Relaxed structures from a DFT study of CH3CHCHC adsorbed on Si-terminated Mo3Si(110)

They can include metastable forms and reference structures, such as a clean host or a free molecule. Learned potentials proposed many of the starting structures, and made any amorphous part.

A slab (C4H5Mo48Si24), relaxed in rev-vdW-DF2 with the first 32 atoms held:
81
Lattice="11.9807 0 0 -3.9936 11.2955 0 0 0 25" pbc="T T F"
Si 5.99 0 6
Si 9.984 1.412 6
Si 1.997 2.824 6
Si 5.99 4.236 6
Si -1.997 5.648 6
Si 1.997 7.06 6
Si 5.99 8.472 6
Si -1.997 9.884 6
Mo 0.499 0.706 6.865
Mo 3.494 0.706 6.865
Mo -0.499 3.53 6.865
Mo 8.486 3.53 6.865
Mo 4.493 6.354 6.865
Mo 7.488 6.354 6.865
Mo 0.499 9.178 6.865
Mo 3.494 9.178 6.865
Mo 7.987 0.706 7.729
Mo 5.99 2.118 7.729
Mo 3.994 3.53 7.729
Mo 1.997 4.942 7.729
Mo 0 6.354 7.729
Mo -1.997 7.766 7.729
Mo 7.987 9.178 7.729
Mo 5.99 10.589 7.729
Mo 1.498 2.118 8.594
Mo 10.483 2.118 8.594
Mo 6.489 4.942 8.594
Mo 9.485 4.942 8.594
Mo 2.496 7.766 8.594
Mo 5.491 7.766 8.594
Mo -1.498 10.589 8.594
Mo 1.498 10.589 8.594
Si 0.012 0.016 9.442
Si 3.995 1.418 9.43
Si 7.988 2.84 9.425
Si -0.012 4.223 9.441
Si 4.009 5.658 9.431
Si 7.984 7.049 9.431
Si 0.007 8.484 9.435
Si 3.986 9.87 9.435
Mo 9.422 0.633 10.312
Mo 6.54 0.772 10.324
Mo 2.553 3.604 10.31
Mo 1.433 6.272 10.321
Mo -1.442 6.44 10.322
Mo -2.554 9.095 10.321
Mo 6.555 9.264 10.318
Mo 5.434 3.454 10.377
Mo 6.005 6.377 11.146
Mo 0.004 10.587 11.148
Mo 2.005 0.711 11.172
Mo 0.002 2.116 11.16
Mo 9.989 3.527 11.171
Mo 7.997 4.947 11.156
Mo 3.994 7.769 11.153
Mo 1.991 9.158 11.164
Mo 3.528 5.045 12.041
Mo 7.511 2.203 12.1
Mo 0.456 4.869 12.117
Mo 8.447 7.704 12.114
Mo -0.457 7.828 12.113
Mo 4.471 10.489 12.072
Mo 7.532 10.655 12.11
Mo 4.423 1.985 12.156
Si 9.931 1.347 12.694
Si 2.052 2.901 12.7
Si 6.007 4.34 12.746
Si -1.944 5.714 12.693
Si 1.943 6.986 12.689
Si 6.05 8.531 12.694
Si -2.039 9.821 12.688
Si 2.056 11.247 12.748
C 6.099 1.587 13.611
C 5.23 2.381 14.377
C 5.601 3.844 14.578
H 4.715 4.412 14.916
H 4.536 1.931 15.101
H 7.652 3.505 15.231
C 6.759 4.062 15.556
H 7.028 5.128 15.62
H 6.488 3.717 16.567

A slab (C4H5Mo48Si24), relaxed in rev-vdW-DF2 with the first 32 atoms held:
81
Lattice="11.9807 0 0 -3.9936 11.2955 0 0 0 25" pbc="T T F"
Si 5.99 0 6
Si 9.984 1.412 6
Si 1.997 2.824 6
Si 5.99 4.236 6
Si -1.997 5.648 6
Si 1.997 7.06 6
Si 5.99 8.472 6
Si -1.997 9.884 6
Mo 0.499 0.706 6.865
Mo 3.494 0.706 6.865
Mo -0.499 3.53 6.865
Mo 8.486 3.53 6.865
Mo 4.493 6.354 6.865
Mo 7.488 6.354 6.865
Mo 0.499 9.178 6.865
Mo 3.494 9.178 6.865
Mo 7.987 0.706 7.729
Mo 5.99 2.118 7.729
Mo 3.994 3.53 7.729
Mo 1.997 4.942 7.729
Mo 0 6.354 7.729
Mo -1.997 7.766 7.729
Mo 7.987 9.178 7.729
Mo 5.99 10.589 7.729
Mo 1.498 2.118 8.594
Mo 10.483 2.118 8.594
Mo 6.489 4.942 8.594
Mo 9.485 4.942 8.594
Mo 2.496 7.766 8.594
Mo 5.491 7.766 8.594
Mo -1.498 10.589 8.594
Mo 1.498 10.589 8.594
Si 0.004 0.018 9.435
Si 3.983 1.4 9.435
Si 8.001 2.829 9.425
Si -0.007 4.229 9.429
Si 4.003 5.663 9.44
Si 7.979 7.044 9.44
Si 0.009 8.483 9.435
Si 3.999 9.888 9.432
Mo 6.535 0.775 10.325
Mo 5.442 3.445 10.312
Mo 2.554 3.619 10.319
Mo 1.439 6.272 10.32
Mo -1.434 6.436 10.321
Mo -2.553 9.093 10.321
Mo 6.541 9.257 10.309
Mo 9.435 0.628 10.379
Mo 0.016 2.14 11.15
Mo 9.987 3.546 11.148
Mo 1.993 9.181 11.149
Mo 1.998 0.707 11.155
Mo 7.982 4.945 11.169
Mo 5.986 6.353 11.157
Mo 3.994 7.774 11.17
Mo -0.017 10.578 11.165
Mo 4.406 2.061 12.073
Mo 7.557 2.171 12.097
Mo 0.454 4.884 12.113
Mo 3.541 5.005 12.109
Mo 8.43 7.697 12.111
Mo -0.454 7.825 12.113
Mo 7.569 10.652 12.058
Mo 4.397 10.483 12.156
Si 10.068 1.486 12.747
Si 2.034 2.899 12.696
Si 5.945 4.165 12.693
Si -1.953 5.719 12.691
Si 1.951 6.999 12.688
Si 6.042 8.541 12.693
Si -2.048 9.805 12.688
Si 5.929 0.038 12.751
C 7.456 0.631 13.611
C 8.5 0.109 14.388
C 9.738 0.973 14.587
H 7.272 10.694 14.619
H 4.337 10.59 15.107
C 10.928 0.265 15.227
H 9.471 1.867 15.182
H -0.196 0.945 15.344
H 6.68 11.151 16.22

A slab (C4H5Mo48Si24), relaxed in rev-vdW-DF2 with the first 32 atoms held:
81
Lattice="11.9807 0 0 -3.9936 11.2955 0 0 0 25" pbc="T T F"
Si 5.99 0 6
Si 9.984 1.412 6
Si 1.997 2.824 6
Si 5.99 4.236 6
Si -1.997 5.648 6
Si 1.997 7.06 6
Si 5.99 8.472 6
Si -1.997 9.884 6
Mo 0.499 0.706 6.865
Mo 3.494 0.706 6.865
Mo -0.499 3.53 6.865
Mo 8.486 3.53 6.865
Mo 4.493 6.354 6.865
Mo 7.488 6.354 6.865
Mo 0.499 9.178 6.865
Mo 3.494 9.178 6.865
Mo 7.987 0.706 7.729
Mo 5.99 2.118 7.729
Mo 3.994 3.53 7.729
Mo 1.997 4.942 7.729
Mo 0 6.354 7.729
Mo -1.997 7.766 7.729
Mo 7.987 9.178 7.729
Mo 5.99 10.589 7.729
Mo 1.498 2.118 8.594
Mo 10.483 2.118 8.594
Mo 6.489 4.942 8.594
Mo 9.485 4.942 8.594
Mo 2.496 7.766 8.594
Mo 5.491 7.766 8.594
Mo -1.498 10.589 8.594
Mo 1.498 10.589 8.594
Si 0 0.003 9.431
Si 3.986 1.394 9.444
Si 7.992 2.838 9.438
Si -0.006 4.225 9.435
Si 3.999 5.657 9.431
Si 7.974 7.048 9.437
Si 0.011 8.489 9.443
Si 3.992 9.879 9.427
Mo 9.434 0.65 10.331
Mo 6.556 0.772 10.322
Mo 5.426 3.444 10.318
Mo 2.557 3.615 10.319
Mo 1.438 6.267 10.318
Mo -1.431 6.439 10.318
Mo -2.56 9.103 10.312
Mo 6.524 9.252 10.362
Mo 0.003 2.125 11.143
Mo 3.989 7.763 11.138
Mo 2.002 0.71 11.173
Mo 9.996 3.558 11.161
Mo 7.989 4.947 11.156
Mo 5.973 6.333 11.152
Mo 1.996 9.181 11.172
Mo 0 10.586 11.171
Mo 4.458 2.051 12.115
Mo 7.524 2.217 12.077
Mo 0.456 4.884 12.112
Mo 3.533 5.003 12.112
Mo 8.44 7.688 12.071
Mo -0.456 7.847 12.108
Mo 4.445 10.486 12.134
Mo 7.525 10.72 12.12
Si 6.061 0.067 12.71
Si 9.915 1.469 12.749
Si 2.042 2.89 12.687
Si 5.938 4.172 12.691
Si -1.947 5.733 12.688
Si 1.949 6.999 12.68
Si -2.075 9.822 12.705
Si 6.015 8.36 12.778
C 6.133 11.104 13.616
C 5.267 10.343 14.407
C 5.598 8.883 14.623
H 3.547 8.166 14.766
H 4.531 10.815 15.074
H 6.545 8.795 15.19
C 4.504 8.075 15.306
H 4.762 7.006 15.354
H 4.345 8.431 16.338

A slab (C4H5Mo48Si24), relaxed in rev-vdW-DF2 with the first 32 atoms held:
81
Lattice="11.9807 0 0 -3.9936 11.2955 0 0 0 25" pbc="T T F"
Si 5.99 0 6
Si 9.984 1.412 6
Si 1.997 2.824 6
Si 5.99 4.236 6
Si -1.997 5.648 6
Si 1.997 7.06 6
Si 5.99 8.472 6
Si -1.997 9.884 6
Mo 0.499 0.706 6.865
Mo 3.494 0.706 6.865
Mo -0.499 3.53 6.865
Mo 8.486 3.53 6.865
Mo 4.493 6.354 6.865
Mo 7.488 6.354 6.865
Mo 0.499 9.178 6.865
Mo 3.494 9.178 6.865
Mo 7.987 0.706 7.729
Mo 5.99 2.118 7.729
Mo 3.994 3.53 7.729
Mo 1.997 4.942 7.729
Mo 0 6.354 7.729
Mo -1.997 7.766 7.729
Mo 7.987 9.178 7.729
Mo 5.99 10.589 7.729
Mo 1.498 2.118 8.594
Mo 10.483 2.118 8.594
Mo 6.489 4.942 8.594
Mo 9.485 4.942 8.594
Mo 2.496 7.766 8.594
Mo 5.491 7.766 8.594
Mo -1.498 10.589 8.594
Mo 1.498 10.589 8.594
Si 0.014 0.006 9.437
Si 3.99 1.402 9.433
Si 7.987 2.836 9.422
Si -0.012 4.228 9.433
Si 4.001 5.668 9.446
Si 7.985 7.046 9.428
Si 3.99 9.867 9.435
Si 0.003 8.474 9.455
Mo 9.422 0.612 10.315
Mo 6.547 0.791 10.316
Mo 5.429 3.449 10.32
Mo 2.559 3.616 10.313
Mo 1.414 6.29 10.312
Mo -1.445 6.443 10.325
Mo -2.523 9.08 10.341
Mo 6.569 9.236 10.314
Mo 9.966 3.503 11.128
Mo 2.006 0.745 11.15
Mo -0.004 2.122 11.15
Mo 7.976 4.946 11.159
Mo 5.99 6.361 11.179
Mo 3.999 7.773 11.165
Mo 2 9.19 11.159
Mo 0.003 10.594 11.155
Mo 4.446 2.059 12.107
Mo 7.531 2.187 12.097
Mo 0.434 4.854 12.074
Mo 3.532 5.009 12.117
Mo 4.453 10.52 12.108
Mo 7.511 10.699 12.061
Mo 8.49 7.67 12.193
Mo -0.443 7.885 12.307
Si 6.037 0.067 12.689
Si 9.922 1.359 12.689
Si 2.041 2.909 12.689
Si 5.938 4.173 12.694
Si -1.943 5.606 12.654
Si 1.95 6.986 12.663
Si 6.051 8.542 12.703
Si -2.058 9.991 12.711
C -2.15 8.419 13.678
H 0.303 9.388 14.406
C -1.191 7.859 14.572
C 0.109 8.355 14.719
H -1.422 6.903 15.061
H 2.134 7.955 15.385
H 0.967 6.655 15.749
C 1.093 7.745 15.672
H 0.944 8.175 16.679

A slab (C4H5Mo48Si24), relaxed in rev-vdW-DF2 with the first 32 atoms held:
81
Lattice="11.9807 0 0 -3.9936 11.2955 0 0 0 25" pbc="T T F"
Si 5.99 0 6
Si 9.984 1.412 6
Si 1.997 2.824 6
Si 5.99 4.236 6
Si -1.997 5.648 6
Si 1.997 7.06 6
Si 5.99 8.472 6
Si -1.997 9.884 6
Mo 0.499 0.706 6.865
Mo 3.494 0.706 6.865
Mo -0.499 3.53 6.865
Mo 8.486 3.53 6.865
Mo 4.493 6.354 6.865
Mo 7.488 6.354 6.865
Mo 0.499 9.178 6.865
Mo 3.494 9.178 6.865
Mo 7.987 0.706 7.729
Mo 5.99 2.118 7.729
Mo 3.994 3.53 7.729
Mo 1.997 4.942 7.729
Mo 0 6.354 7.729
Mo -1.997 7.766 7.729
Mo 7.987 9.178 7.729
Mo 5.99 10.589 7.729
Mo 1.498 2.118 8.594
Mo 10.483 2.118 8.594
Mo 6.489 4.942 8.594
Mo 9.485 4.942 8.594
Mo 2.496 7.766 8.594
Mo 5.491 7.766 8.594
Mo -1.498 10.589 8.594
Mo 1.498 10.589 8.594
Si 0.014 0.014 9.444
Si 3.982 1.395 9.443
Si 7.995 2.833 9.436
Si -0.002 4.236 9.432
Si 4.001 5.663 9.437
Si 7.975 7.05 9.438
Si 0.003 8.476 9.425
Si 3.987 9.877 9.429
Mo 9.425 0.621 10.32
Mo 6.551 0.79 10.321
Mo 5.434 3.438 10.318
Mo 2.545 3.615 10.312
Mo -1.463 6.419 10.329
Mo -2.538 9.093 10.321
Mo 6.548 9.268 10.317
Mo 1.439 6.298 10.362
Mo 9.979 3.527 11.145
Mo 4.008 7.789 11.149
Mo 2 9.184 11.134
Mo 2 0.708 11.17
Mo -0.002 2.112 11.173
Mo 7.966 4.921 11.162
Mo 5.988 6.349 11.156
Mo -0.002 10.589 11.172
Mo 4.432 2.05 12.108
Mo 7.529 2.179 12.113
Mo 0.391 4.869 12.123
Mo 3.554 5.012 12.071
Mo 8.405 7.698 12.077
Mo -0.419 7.852 12.127
Mo 4.448 10.531 12.113
Mo 7.539 10.645 12.114
Si 6.031 0.06 12.687
Si 9.937 1.348 12.688
Si 2.029 2.919 12.704
Si 5.927 4.161 12.69
Si 6.033 8.541 12.691
Si -2.038 9.797 12.71
Si 9.913 5.697 12.751
Si 2.114 7.072 12.78
C -0.427 6.063 13.619
C -0.017 7.163 14.386
C 1.471 7.358 14.596
H 1.684 8.412 14.846
H -0.716 7.678 15.06
H 1.886 5.374 15.398
C 2.071 6.428 15.655
H 3.159 6.579 15.739
H 1.622 6.623 16.643
